Relaxed structures: P-3m1 Ba5Ta4O15(0001) on P63/mmc K3As(0001)

1 cell of Ba5Ta4O15(0001) on 1 of K3As(0001), with [2-1-10] along [11-20]; the film is strained by −0.4% and −0.4% in the plane and +0.6% along its normal. The learned potential PET-MAD placed the film on the substrate, for up to three pairs of terminations. DFT then relaxed up to 6 Å on each side of the interface, with the rest of the substrate held and the rest of the film rigid, and the same atoms of each slab alone.

The interface (5 As, 10 Ba, 15 K, 30 O and 8 Ta atoms), relaxed in r2SCAN+rVV10:
68
Lattice="5.7547 0 0 -2.8774 4.9838 0 0 0 60.48" pbc="T T F"
K 0.006 3.327 6.704
K 0.006 0.001 8.461
As 2.871 1.655 8.456
K -0.001 3.322 10.202
K 2.877 1.661 11.886
K 0 0 13.595
As 0 3.322 13.595
K 2.877 1.661 15.304
K 0 3.322 16.971
K 0 0 18.68
As 2.877 1.661 18.68
K 0 3.322 20.389
K 2.877 1.661 22.056
K 0 0 23.765
As 0 3.322 23.765
K 2.877 1.661 25.474
K -0.002 3.324 27.105
As 2.872 1.665 28.804
K 5.749 0.003 29.411
K -0.006 3.328 30.362
Ba 2.871 1.666 31.992
O -0.006 1.622 32.364
O -1.486 4.18 32.362
O 1.469 4.184 32.364
Ta 5.749 0.005 33.256
Ba -0.007 3.328 34.43
O 1.446 0.845 34.707
O 4.294 0.846 34.709
O 2.869 3.312 34.707
Ta 2.87 1.667 35.75
O 2.869 0.007 36.969
Ba 5.747 0.006 36.968
O 1.431 2.497 36.968
O 4.309 2.499 36.969
Ta -0.008 3.329 38.196
O -0.014 1.684 39.229
O 1.419 4.146 39.231
O -1.428 4.154 39.232
Ba 2.87 1.667 39.484
Ta 5.746 0.006 40.68
O 4.29 0.74 41.552
O 1.355 0.901 41.552
O 2.961 3.362 41.551
Ba -0.009 3.329 42.093
Ba 2.869 1.668 43.697
O -0.095 1.635 44.237
O 1.501 4.101 44.239
O -1.432 4.249 44.239
Ta 5.747 0.006 45.11
Ba -0.008 3.329 46.306
O 4.29 0.839 46.56
O 1.443 0.852 46.559
O 2.875 3.312 46.56
Ta 2.869 1.668 47.594
O 2.869 0.007 48.822
Ba 5.747 0.006 48.821
O 1.431 2.497 48.821
O 4.309 2.499 48.822
Ta -0.008 3.33 50.052
O -0.071 1.692 51.091
O 1.439 4.092 51.094
O -1.394 4.2 51.092
Ba 2.871 1.67 51.393
Ta 5.747 0.009 52.563
O 4.23 0.613 53.412
O 1.273 1.018 53.415
O 3.102 3.376 53.411
Ba -0.005 3.333 53.799

The strained slab of P-3m1 Ba5Ta4O15(0001) alone (10 Ba, 30 O and 8 Ta atoms), relaxed in r2SCAN+rVV10:
48
Lattice="5.7547 0 0 -2.8774 4.9838 0 0 0 35.84" pbc="T T F"
Ba 2.869 1.669 7.084
O 0.201 1.623 7.4
O -1.592 4.002 7.4
O 1.365 4.366 7.4
Ta 5.746 0.008 8.258
Ba -0.009 3.33 9.426
O 1.482 0.805 9.721
O 4.311 0.899 9.722
O 2.815 3.301 9.721
Ta 2.869 1.669 10.775
O 2.868 0.007 11.991
Ba 5.746 0.007 11.991
O 1.43 2.498 11.991
O 4.308 2.5 11.991
Ta -0.009 3.329 13.218
O -0.015 1.685 14.252
O 1.418 4.147 14.254
O -1.429 4.154 14.255
Ba 2.869 1.668 14.507
Ta 5.745 0.007 15.703
O 4.29 0.741 16.575
O 1.354 0.902 16.575
O 2.96 3.362 16.574
Ba -0.01 3.329 17.116
Ba 2.868 1.668 18.72
O -0.096 1.635 19.26
O 1.501 4.102 19.262
O -1.432 4.249 19.262
Ta 5.746 0.007 20.133
Ba -0.009 3.33 21.329
O 4.289 0.84 21.582
O 1.442 0.853 21.582
O 2.874 3.313 21.583
Ta 2.869 1.668 22.617
O 2.868 0.007 23.844
Ba 5.746 0.007 23.844
O 1.43 2.498 23.844
O 4.308 2.5 23.844
Ta -0.009 3.331 25.074
O -0.071 1.693 26.114
O 1.438 4.093 26.116
O -1.395 4.201 26.115
Ba 2.87 1.671 26.415
Ta 5.746 0.01 27.586
O 4.229 0.613 28.435
O 1.272 1.019 28.438
O 3.101 3.376 28.434
Ba -0.006 3.334 28.822
